Relaxed surfaces of Mg2GeO4 (Pnma)

Miller indices refer to the conventional cell with roughly a = 10.3 Å, b = 6.0 Å, c = 4.9 Å. A slab's termination, or an adsorbate's site, needn't be the most stable one. Unless it was free, the lattice is the bulk crystal's, which may come from another functional.

A (100) slab (4 Ge, 8 Mg and 16 O atoms), relaxed in r2SCAN+rVV10:
28
Lattice="4.9046 0 0 0 5.9951 0 0 0 24.038" pbc="T T F"
Mg 2.602 4.496 7.557
O 3.565 0.078 7.739
O 3.565 2.92 7.739
Ge 2.809 1.499 8.422
O 1.101 1.499 8.586
O 1.262 4.496 8.9
Mg 0.008 0.038 9.44
Mg 0.008 2.959 9.44
O 3.603 1.499 10.04
O 3.836 4.496 10.37
Ge 2.113 4.496 10.506
O 1.273 3.12 11.194
O 1.273 5.872 11.194
Mg 2.408 1.499 11.723
Mg 4.86 4.496 12.315
O 3.725 0.123 12.844
O 3.725 2.875 12.844
Ge 4.566 1.499 13.532
O 1.384 1.499 13.668
O 1.151 4.496 13.998
Mg 2.461 3.036 14.598
Mg 2.461 5.957 14.598
O 3.715 1.499 15.138
O 3.554 4.496 15.452
Ge 0.357 4.496 15.616
O 1.112 3.076 16.299
O 1.112 5.917 16.299
Mg 0.149 1.499 16.481

A (121) slab (20 Ge, 40 Mg and 80 O atoms), relaxed in r2SCAN+rVV10:
140
Lattice="11.3499 0 0 -4.2388 10.6862 0 0 0 26.8802" pbc="T T F"
O 1.18 6.377 7.193
O 10.49 1.789 7.457
O -3.03 10.223 7.461
O 7.862 0.033 7.736
O -1.336 4.956 7.761
O 6.172 5.346 7.963
Mg 8.106 4.725 8.124
O 7.519 2.921 8.181
Ge 0.168 0.63 8.256
Mg 2.456 5.35 8.265
Ge -0.123 6.114 8.271
O 5.712 8.318 8.392
Mg 3.698 8.784 8.396
Mg -0.186 3.382 8.453
Mg 5.712 3.434 8.475
Mg -2.133 8.927 8.485
Ge 6.407 0.33 8.61
Mg 8.853 1.598 8.573
O 5.094 1.471 8.77
O 3.544 3.726 8.814
O 3.652 6.733 8.837
Ge 5.462 6.658 8.827
O 1.713 9.356 8.888
O 1.171 1.893 9.145
O -0.895 7.471 9.136
Mg 3.088 1.489 9.191
O 0.798 4.96 9.391
O 10.534 0.18 9.698
O -1.124 10.238 9.715
O 9.967 2.903 10.015
O 8.22 5.336 10.047
O 7.361 0.972 10.236
O -3.231 8.62 10.199
Mg 0.431 8.818 10.319
Mg 6.106 8.955 10.349
O 4.002 8.968 10.488
O 5.618 3.726 10.563
Ge 3.853 3.801 10.561
O 5.638 6.688 10.608
Mg -0.007 1.664 10.882
Ge 9.248 4.188 10.907
Mg -2.128 6.978 10.851
Mg 3.614 7.044 10.927
Mg 5.561 1.708 10.982
Ge -2.184 9.778 11.049
O 3.55 2.142 11.124
O 1.444 7.311 11.291
Ge 3.115 10.201 11.285
Mg 0.975 5.135 11.438
O 3.111 5.103 11.418
Mg 6.657 5.215 11.532
O 1.34 10.278 11.488
O -1.019 5.391 11.67
O 1.316 0.392 11.914
O -1.157 8.594 11.858
O 0.948 3.179 12.122
O 8.244 3.783 12.299
O 7.952 6.626 12.491
O 6.181 9.045 12.469
O 10.192 1.608 12.714
Mg 2.521 1.811 12.921
O 6.081 1.966 12.931
Ge 1.735 7.414 13.027
O 3.522 7.423 13.011
O 3.563 10.504 12.963
Mg 8.209 1.903 13.052
O 5.632 4.92 13.294
Mg 0 0 13.44
Mg 5.675 0 13.44
Mg -2.119 5.343 13.44
Mg 3.556 5.343 13.44
Ge 7.179 7.899 13.372
Ge -0.068 2.787 13.508
O 1.479 5.766 13.586
Mg -1.098 8.783 13.828
O 3.548 0.182 13.917
O 3.589 3.263 13.869
Ge 5.376 3.272 13.853
O 1.03 8.72 13.949
Mg 4.59 8.876 13.959
O -3.081 9.079 14.166
O 0.93 1.641 14.412
O -0.841 4.061 14.389
O -1.133 6.903 14.581
O 6.163 7.507 14.758
O 8.269 2.092 15.022
O 5.795 10.294 14.966
O 8.13 5.295 15.21
Mg 0.454 5.471 15.349
O 5.771 0.409 15.392
Mg 6.136 5.552 15.443
O 4 5.584 15.462
Ge 3.996 0.485 15.595
O 5.667 3.376 15.589
Ge 9.295 0.908 15.832
O 3.561 8.544 15.756
Mg 1.551 8.978 15.899
Mg 3.497 3.642 15.953
Mg 9.239 3.708 16.029
Ge -2.137 6.498 15.973
Mg 7.118 9.022 15.999
O 1.474 3.998 16.272
Ge 3.258 6.885 16.319
O 1.493 6.96 16.317
O 3.109 1.718 16.392
Mg 1.005 1.732 16.531
Mg 6.68 1.868 16.561
O -0.25 9.714 16.645
O 10.342 2.066 16.681
O -1.109 5.35 16.833
O -2.855 7.783 16.865
O 8.235 0.448 17.165
O -3.423 10.506 17.182
O 6.313 5.726 17.489
O 8.006 3.216 17.744
O 5.94 8.793 17.736
Mg 4.023 9.198 17.69
O 5.398 1.33 17.992
O 3.459 3.954 18.043
Ge 1.649 4.028 18.054
O 3.568 6.96 18.067
O 2.017 9.215 18.11
Mg -1.742 9.088 18.307
Ge 0.705 10.356 18.271
Mg 9.244 1.759 18.395
Mg 1.399 7.253 18.405
Mg 7.298 7.305 18.427
Mg 3.413 1.902 18.484
O 1.399 2.368 18.489
Ge 7.234 4.573 18.609
Mg 4.655 5.336 18.615
Ge 6.943 10.056 18.625
O -0.408 7.765 18.699
Mg -0.994 5.961 18.756
O 0.939 5.34 18.918
O 8.447 5.731 19.119
O -0.751 10.653 19.144
O 10.141 0.463 19.419
O -3.379 8.897 19.423
O 5.932 4.31 19.687

A (100) slab (8 Ge, 16 Mg and 32 O atoms), relaxed in r2SCAN+rVV10 with the first 34 atoms held:
56
Lattice="4.9046 0 0 0 5.9951 0 0 0 34.2735" pbc="T T F"
O 1.296 3.116 11.151
O 1.296 5.876 11.151
Mg 2.416 1.499 11.76
Mg 4.869 4.496 12.278
O 3.749 0.119 12.887
O 3.749 2.879 12.887
O 1.421 1.499 13.638
Ge 4.59 1.499 13.606
O 1.127 4.496 13.955
Mg 2.452 0 14.578
Mg 2.452 2.998 14.578
O 3.777 1.499 15.201
Ge 0.315 4.496 15.55
O 3.484 4.496 15.518
O 1.156 3.116 16.269
O 1.156 5.876 16.269
Mg 0.036 1.499 16.878
Mg 2.488 4.496 17.396
O 3.608 0.119 18.005
O 3.608 2.879 18.005
Ge 2.767 1.499 18.724
O 1.031 1.499 18.756
O 1.325 4.496 19.073
Mg 0 0 19.696
Mg 0 2.998 19.696
O 3.58 1.499 20.318
O 3.873 4.496 20.636
Ge 2.138 4.496 20.667
O 1.296 3.116 21.386
O 1.296 5.876 21.386
Mg 2.416 1.499 21.996
Mg 4.869 4.496 22.513
O 3.749 0.119 23.123
O 3.749 2.879 23.123
Mg 2.622 4.496 7.532
O 3.579 0.079 7.74
O 3.579 2.919 7.74
Ge 2.822 1.499 8.429
O 1.112 1.499 8.56
O 1.277 4.496 8.868
Mg 0.026 0.041 9.422
Mg 0.026 2.956 9.422
O 3.618 1.499 10.045
O 3.858 4.496 10.365
Ge 2.133 4.496 10.47
Ge 4.585 1.499 23.804
O 1.406 1.499 23.909
O 1.166 4.496 24.229
Mg 2.478 3.039 24.852
Mg 2.478 5.954 24.852
O 3.729 1.499 25.406
O 3.565 4.496 25.713
Ge 0.369 4.496 25.845
O 1.127 3.076 26.534
O 1.127 5.916 26.534
Mg 0.17 1.499 26.742
